Relaxed structures from a DFT study of iPrOH adsorbed on bare Ru(0001)

They can include metastable forms and reference structures, such as a clean host or a free molecule. Learned potentials proposed many of the starting structures, and made any amorphous part.

A slab (C3H8ORu64), relaxed in r2SCAN+rVV10 with the first 32 atoms held:
76
Lattice="10.788 0 0 -5.394 9.3427 0 0 0 27" pbc="T T F"
Ru 0 1.557 5
Ru 2.697 1.557 5
Ru 5.394 1.557 5
Ru 8.091 1.557 5
Ru -1.349 3.893 5
Ru 1.349 3.893 5
Ru 4.045 3.893 5
Ru 6.743 3.893 5
Ru -2.697 6.229 5
Ru 0 6.229 5
Ru 2.697 6.229 5
Ru 5.394 6.229 5
Ru -4.045 8.564 5
Ru -1.349 8.564 5
Ru 1.349 8.564 5
Ru 4.045 8.564 5
Ru 1.349 0.779 7.126
Ru 4.045 0.779 7.126
Ru 6.743 0.779 7.126
Ru 9.44 0.779 7.126
Ru 0 3.114 7.126
Ru 2.697 3.114 7.126
Ru 5.394 3.114 7.126
Ru 8.091 3.114 7.126
Ru -1.349 5.45 7.126
Ru 1.349 5.45 7.126
Ru 4.045 5.45 7.126
Ru 6.743 5.45 7.126
Ru -2.697 7.786 7.126
Ru 0 7.786 7.126
Ru 2.697 7.786 7.126
Ru 5.394 7.786 7.126
Ru 0.011 1.551 9.247
Ru 5.404 1.552 9.247
Ru 8.099 1.552 9.249
Ru -1.341 3.888 9.242
Ru 1.359 3.888 9.248
Ru 4.056 3.887 9.24
Ru 0.009 6.227 9.249
Ru 2.708 6.224 9.247
Ru 5.402 6.224 9.245
Ru -4.035 8.557 9.24
Ru 1.357 8.559 9.244
Ru 4.056 8.558 9.246
Ru 2.708 1.55 9.252
Ru 6.751 3.887 9.251
Ru -2.688 6.225 9.25
Ru -1.34 8.559 9.251
Ru 1.327 0.777 11.289
Ru 4.054 0.777 11.337
Ru 6.774 0.772 11.293
Ru 9.45 0.774 11.297
Ru 0.009 3.108 11.297
Ru 2.68 3.133 11.287
Ru 5.411 3.132 11.294
Ru 8.098 3.114 11.295
Ru -1.344 5.449 11.296
Ru 1.357 5.449 11.299
Ru 4.048 5.442 11.299
Ru 6.747 5.451 11.298
Ru -2.703 7.765 11.294
Ru 0.011 7.76 11.292
Ru 2.702 7.781 11.296
Ru 5.403 7.787 11.3
O 3.979 0.889 13.578
H 5.121 2.628 13.615
H 3.066 1.204 13.667
H 6.555 0.583 13.763
C 4.859 1.8 14.306
C 6.099 1.026 14.661
H 6.84 1.686 15.113
H 3.232 2.927 15.164
H 5.865 0.21 15.348
C 4.114 2.368 15.491
H 4.759 3.057 16.038
H 3.802 1.57 16.168

A slab (C3H8ORu64), relaxed in r2SCAN+rVV10 with the first 32 atoms held:
76
Lattice="10.788 0 0 -5.394 9.3427 0 0 0 27" pbc="T T F"
Ru 0 1.557 5
Ru 2.697 1.557 5
Ru 5.394 1.557 5
Ru 8.091 1.557 5
Ru -1.349 3.893 5
Ru 1.349 3.893 5
Ru 4.045 3.893 5
Ru 6.743 3.893 5
Ru -2.697 6.229 5
Ru 0 6.229 5
Ru 2.697 6.229 5
Ru 5.394 6.229 5
Ru -4.045 8.564 5
Ru -1.349 8.564 5
Ru 1.349 8.564 5
Ru 4.045 8.564 5
Ru 1.349 0.779 7.126
Ru 4.045 0.779 7.126
Ru 6.743 0.779 7.126
Ru 9.44 0.779 7.126
Ru 0 3.114 7.126
Ru 2.697 3.114 7.126
Ru 5.394 3.114 7.126
Ru 8.091 3.114 7.126
Ru -1.349 5.45 7.126
Ru 1.349 5.45 7.126
Ru 4.045 5.45 7.126
Ru 6.743 5.45 7.126
Ru -2.697 7.786 7.126
Ru 0 7.786 7.126
Ru 2.697 7.786 7.126
Ru 5.394 7.786 7.126
Ru 0.01 1.551 9.249
Ru -1.339 3.887 9.245
Ru 1.358 3.886 9.24
Ru 4.054 3.887 9.245
Ru 6.753 3.888 9.243
Ru -2.689 6.227 9.249
Ru 0.01 6.224 9.247
Ru 2.705 6.225 9.245
Ru 5.404 6.223 9.249
Ru -1.341 8.559 9.243
Ru 1.358 8.558 9.247
Ru 4.055 8.558 9.243
Ru 2.707 1.551 9.251
Ru 5.401 1.55 9.251
Ru 8.101 1.55 9.253
Ru -4.036 8.558 9.25
Ru 1.347 0.772 11.335
Ru 4.071 0.779 11.293
Ru 6.743 0.773 11.299
Ru 9.421 0.781 11.295
Ru -0.003 3.139 11.286
Ru 2.714 3.135 11.289
Ru 5.395 3.112 11.296
Ru 8.1 3.114 11.295
Ru -1.342 5.448 11.299
Ru 1.353 5.438 11.3
Ru 4.044 5.444 11.297
Ru 6.75 5.446 11.295
Ru -2.679 7.763 11.292
Ru 0.002 7.786 11.299
Ru 2.7 7.783 11.297
Ru 5.39 7.754 11.294
H 10.021 0.782 13.618
O 1.31 0.878 13.574
H 1.517 1.822 13.67
H 5.654 7.851 13.791
C 0.08 0.594 14.31
C 5.51 8.479 14.682
H -0.058 2.579 15.14
H 4.566 8.184 15.142
H -4.454 8.274 15.369
C -0.026 1.541 15.482
H 9.843 1.344 16.034
H 0.821 1.412 16.159

A slab (C3H8ORu64), relaxed in r2SCAN+rVV10 with the first 32 atoms held:
76
Lattice="10.788 0 0 -5.394 9.3427 0 0 0 27" pbc="T T F"
Ru 0 1.557 5
Ru 2.697 1.557 5
Ru 5.394 1.557 5
Ru 8.091 1.557 5
Ru -1.349 3.893 5
Ru 1.349 3.893 5
Ru 4.045 3.893 5
Ru 6.743 3.893 5
Ru -2.697 6.229 5
Ru 0 6.229 5
Ru 2.697 6.229 5
Ru 5.394 6.229 5
Ru -4.045 8.564 5
Ru -1.349 8.564 5
Ru 1.349 8.564 5
Ru 4.045 8.564 5
Ru 1.349 0.779 7.126
Ru 4.045 0.779 7.126
Ru 6.743 0.779 7.126
Ru 9.44 0.779 7.126
Ru 0 3.114 7.126
Ru 2.697 3.114 7.126
Ru 5.394 3.114 7.126
Ru 8.091 3.114 7.126
Ru -1.349 5.45 7.126
Ru 1.349 5.45 7.126
Ru 4.045 5.45 7.126
Ru 6.743 5.45 7.126
Ru -2.697 7.786 7.126
Ru 0 7.786 7.126
Ru 2.697 7.786 7.126
Ru 5.394 7.786 7.126
Ru 0.008 1.551 9.248
Ru 2.708 1.552 9.24
Ru 8.1 1.553 9.244
Ru -1.343 3.887 9.249
Ru 1.358 3.887 9.245
Ru 4.055 3.887 9.249
Ru 6.753 3.888 9.25
Ru -2.688 6.223 9.25
Ru 0.01 6.222 9.243
Ru 5.404 6.224 9.243
Ru -4.038 8.559 9.245
Ru -1.339 8.56 9.245
Ru 4.056 8.559 9.247
Ru 5.404 1.552 9.25
Ru 2.708 6.224 9.253
Ru 1.358 8.562 9.251
Ru 1.361 0.78 11.3
Ru 4.037 0.753 11.289
Ru 6.755 0.756 11.294
Ru 9.44 0.777 11.299
Ru 0.005 3.11 11.299
Ru 2.673 3.104 11.285
Ru 5.399 3.12 11.334
Ru 8.118 3.111 11.292
Ru -1.342 5.446 11.295
Ru 1.353 5.443 11.295
Ru 4.035 5.465 11.295
Ru 6.768 5.469 11.293
Ru -2.693 7.789 11.297
Ru 0.003 7.786 11.296
Ru 2.702 7.789 11.299
Ru 5.398 7.784 11.297
O 5.281 3.099 13.572
H 4.297 4.931 13.592
H 4.589 2.425 13.666
H 6.764 5.215 13.856
C 4.867 4.295 14.302
C 6.122 5.012 14.723
H 3.06 3.394 15.053
H 5.872 5.971 15.179
C 3.954 3.895 15.435
H 6.694 4.408 15.43
H 3.629 4.782 15.98
H 4.47 3.229 16.13

A slab (C3H8ORu64), relaxed in r2SCAN+rVV10 with the first 32 atoms held:
76
Lattice="10.788 0 0 -5.394 9.3427 0 0 0 27" pbc="T T F"
Ru 0 1.557 5
Ru 2.697 1.557 5
Ru 5.394 1.557 5
Ru 8.091 1.557 5
Ru -1.349 3.893 5
Ru 1.349 3.893 5
Ru 4.045 3.893 5
Ru 6.743 3.893 5
Ru -2.697 6.229 5
Ru 0 6.229 5
Ru 2.697 6.229 5
Ru 5.394 6.229 5
Ru -4.045 8.564 5
Ru -1.349 8.564 5
Ru 1.349 8.564 5
Ru 4.045 8.564 5
Ru 1.349 0.779 7.126
Ru 4.045 0.779 7.126
Ru 6.743 0.779 7.126
Ru 9.44 0.779 7.126
Ru 0 3.114 7.126
Ru 2.697 3.114 7.126
Ru 5.394 3.114 7.126
Ru 8.091 3.114 7.126
Ru -1.349 5.45 7.126
Ru 1.349 5.45 7.126
Ru 4.045 5.45 7.126
Ru 6.743 5.45 7.126
Ru -2.697 7.786 7.126
Ru 0 7.786 7.126
Ru 2.697 7.786 7.126
Ru 5.394 7.786 7.126
Ru 2.707 1.553 9.246
Ru 5.401 1.551 9.25
Ru 8.101 1.551 9.247
Ru 1.358 3.887 9.241
Ru 4.053 3.886 9.25
Ru 6.752 3.887 9.243
Ru -2.688 6.224 9.249
Ru 0.01 6.224 9.246
Ru 2.704 6.224 9.246
Ru 5.404 6.225 9.245
Ru -1.339 8.559 9.243
Ru 1.357 8.558 9.248
Ru 4.057 8.559 9.242
Ru 0.009 1.551 9.25
Ru -1.336 3.887 9.252
Ru -4.037 8.56 9.253
Ru 1.356 0.773 11.332
Ru 4.074 0.781 11.292
Ru 6.749 0.773 11.299
Ru 9.421 0.772 11.29
Ru -0.01 3.129 11.291
Ru 2.72 3.137 11.289
Ru 5.396 3.111 11.297
Ru 8.099 3.109 11.296
Ru -1.34 5.45 11.298
Ru 1.352 5.442 11.298
Ru 4.05 5.45 11.298
Ru 6.746 5.448 11.295
Ru -2.683 7.758 11.292
Ru 0.003 7.784 11.299
Ru 2.708 7.787 11.3
Ru 5.384 7.763 11.292
O 1.355 0.907 13.541
H 3.367 0.831 13.748
H 0.574 0.447 13.878
H -2.881 7.856 13.924
C 2.505 0.621 14.4
C -2.888 8.51 14.804
H 2.473 2.621 15.183
H -3.772 8.269 15.403
H -2 8.282 15.396
C 2.492 1.596 15.554
H 1.617 1.434 16.188
H 3.387 1.462 16.164

A slab (C3H8ORu64), relaxed in rev-vdW-DF2 with the first 32 atoms held:
76
Lattice="10.8452 0 0 -5.4226 9.3922 0 0 0 27.1431" pbc="T T F"
Ru 0 1.565 5.026
Ru 2.711 1.565 5.026
Ru 5.423 1.565 5.026
Ru 8.134 1.565 5.026
Ru -1.356 3.914 5.026
Ru 1.356 3.914 5.026
Ru 4.066 3.914 5.026
Ru 6.779 3.914 5.026
Ru -2.711 6.262 5.026
Ru 0 6.262 5.026
Ru 2.711 6.262 5.026
Ru 5.423 6.262 5.026
Ru -4.066 8.609 5.026
Ru -1.356 8.609 5.026
Ru 1.356 8.609 5.026
Ru 4.066 8.609 5.026
Ru 1.356 0.783 7.164
Ru 4.066 0.783 7.164
Ru 6.779 0.783 7.164
Ru 9.49 0.783 7.164
Ru 0 3.131 7.164
Ru 2.711 3.131 7.164
Ru 5.423 3.131 7.164
Ru 8.134 3.131 7.164
Ru -1.356 5.479 7.164
Ru 1.356 5.479 7.164
Ru 4.066 5.479 7.164
Ru 6.779 5.479 7.164
Ru -2.711 7.827 7.164
Ru 0 7.827 7.164
Ru 2.711 7.827 7.164
Ru 5.423 7.827 7.164
Ru 0.007 1.56 9.299
Ru 2.719 1.56 9.298
Ru 5.426 1.56 9.298
Ru 8.143 1.56 9.298
Ru -1.348 3.909 9.293
Ru 1.363 3.908 9.288
Ru 4.073 3.909 9.292
Ru 6.787 3.91 9.291
Ru -2.705 6.261 9.296
Ru 0.008 6.258 9.295
Ru 2.717 6.259 9.293
Ru 5.43 6.258 9.296
Ru -4.059 8.604 9.299
Ru -1.35 8.605 9.291
Ru 1.363 8.605 9.294
Ru 4.074 8.605 9.291
Ru -0.003 3.154 11.349
Ru 1.353 0.775 11.398
Ru 4.091 0.784 11.355
Ru 6.779 0.778 11.359
Ru 9.469 0.783 11.355
Ru 5.423 3.129 11.357
Ru 8.141 3.13 11.357
Ru 2.726 3.152 11.351
Ru -1.35 5.478 11.359
Ru 1.359 5.468 11.361
Ru 4.065 5.475 11.357
Ru 6.783 5.476 11.356
Ru -2.695 7.805 11.353
Ru 0 7.828 11.359
Ru 2.715 7.826 11.359
Ru 5.416 7.8 11.354
O 1.385 0.9 13.647
H 1.581 1.86 13.713
H 10.149 0.807 13.81
H 5.727 7.91 13.893
C 0.19 0.608 14.455
C 5.669 8.532 14.807
H 0.124 2.591 15.331
H 4.759 8.238 15.349
H -4.293 8.309 15.423
C 0.166 1.538 15.651
H -0.729 1.339 16.259
H 1.056 1.388 16.281

A slab (C3H8ORu64), relaxed in vdW-DF2 with the first 32 atoms held:
76
Lattice="11.1785 0 0 -5.5893 9.6809 0 0 0 27.9774" pbc="T T F"
Ru 0 1.613 5.181
Ru 2.795 1.613 5.181
Ru 5.589 1.613 5.181
Ru 8.384 1.613 5.181
Ru -1.398 4.034 5.181
Ru 1.398 4.034 5.181
Ru 4.191 4.034 5.181
Ru 6.987 4.034 5.181
Ru -2.795 6.455 5.181
Ru 0 6.455 5.181
Ru 2.795 6.455 5.181
Ru 5.589 6.455 5.181
Ru -4.191 8.874 5.181
Ru -1.398 8.874 5.181
Ru 1.398 8.874 5.181
Ru 4.191 8.874 5.181
Ru 1.398 0.807 7.384
Ru 4.191 0.807 7.384
Ru 6.987 0.807 7.384
Ru 9.782 0.807 7.384
Ru 0 3.227 7.384
Ru 2.795 3.227 7.384
Ru 5.589 3.227 7.384
Ru 8.384 3.227 7.384
Ru -1.398 5.647 7.384
Ru 1.398 5.647 7.384
Ru 4.191 5.647 7.384
Ru 6.987 5.647 7.384
Ru -2.795 8.068 7.384
Ru 0 8.068 7.384
Ru 2.795 8.068 7.384
Ru 5.589 8.068 7.384
Ru 0.008 1.608 9.588
Ru 2.799 1.609 9.587
Ru 5.592 1.609 9.583
Ru 8.392 1.609 9.582
Ru -1.39 4.029 9.579
Ru 1.404 4.028 9.573
Ru 4.198 4.029 9.577
Ru 6.994 4.031 9.575
Ru -2.789 6.454 9.582
Ru 0.008 6.451 9.58
Ru 2.799 6.452 9.578
Ru 5.597 6.451 9.581
Ru -4.186 8.871 9.587
Ru -1.392 8.871 9.576
Ru 1.404 8.869 9.579
Ru 4.199 8.87 9.575
Ru 4.22 0.809 11.7
Ru 6.988 0.802 11.705
Ru 9.756 0.807 11.698
Ru 5.588 3.225 11.704
Ru 8.391 3.225 11.703
Ru -0.008 3.251 11.696
Ru 2.812 3.252 11.697
Ru -1.391 5.647 11.706
Ru 1.4 5.636 11.707
Ru 4.19 5.645 11.704
Ru 6.99 5.647 11.703
Ru -2.779 8.043 11.699
Ru 5.579 8.039 11.699
Ru -0.001 8.069 11.706
Ru 2.801 8.069 11.706
Ru 1.393 0.799 11.754
O 1.514 0.9 14.12
H 1.818 1.821 14.22
H 10.624 0.913 14.463
H 5.913 8.253 14.536
C 0.348 0.682 15.042
C 5.953 8.888 15.426
H 0.457 2.679 15.895
H -4.319 8.643 15.984
H 5.08 8.657 16.042
C 0.464 1.637 16.228
H 1.382 1.449 16.79
H -0.387 1.497 16.898
